Relaxed surfaces of Mg2GeO4 (Pnma)

Miller indices refer to the conventional cell with roughly a = 10.3 Å, b = 6.0 Å, c = 4.9 Å. A slab's termination, or an adsorbate's site, needn't be the most stable one. Unless it was free, the lattice is the bulk crystal's, which may come from another functional.

A (100) slab (8 Ge, 16 Mg and 32 O atoms), relaxed in r2SCAN with the first 34 atoms held:
56
Lattice="4.9132 0 0 0 6.0236 0 0 0 34.3753" pbc="T T F"
O 1.307 3.138 11.164
O 1.307 5.897 11.164
Mg 2.421 1.506 11.778
Mg 4.878 4.518 12.306
O 3.764 0.127 12.92
O 3.764 2.885 12.92
Ge 4.597 1.506 13.64
O 1.416 1.506 13.67
O 1.126 4.518 13.997
Mg 2.457 0 14.615
Mg 2.457 3.012 14.615
O 3.787 1.506 15.232
Ge 0.316 4.518 15.59
O 3.497 4.518 15.559
O 1.149 3.138 16.31
O 1.149 5.897 16.31
Mg 0.035 1.506 16.923
Mg 2.492 4.518 17.452
O 3.606 0.127 18.066
O 3.606 2.885 18.066
O 1.04 1.506 18.816
Ge 2.773 1.506 18.786
O 1.331 4.518 19.143
Mg 0 0 19.761
Mg 0 3.012 19.761
O 3.583 1.506 20.378
Ge 2.14 4.518 20.736
O 3.873 4.518 20.705
O 1.307 3.138 21.456
O 1.307 5.897 21.456
Mg 2.421 1.506 22.069
Mg 4.878 4.518 22.598
O 3.764 0.127 23.211
O 3.764 2.885 23.211
Mg 2.641 4.518 7.55
O 3.585 0.083 7.75
O 3.585 2.929 7.75
Ge 2.832 1.506 8.439
O 1.122 1.506 8.578
O 1.283 4.518 8.877
Mg 0.032 0.043 9.433
Mg 0.032 2.969 9.433
O 3.631 1.506 10.055
O 3.867 4.518 10.378
Ge 2.14 4.518 10.48
Ge 4.596 1.506 23.895
O 1.41 1.506 23.997
O 1.174 4.518 24.32
Mg 2.489 3.054 24.942
Mg 2.489 5.981 24.942
O 3.74 1.506 25.498
O 3.578 4.518 25.798
Ge 0.375 4.518 25.936
O 1.128 3.094 26.625
O 1.128 5.941 26.625
Mg 0.184 1.506 26.825
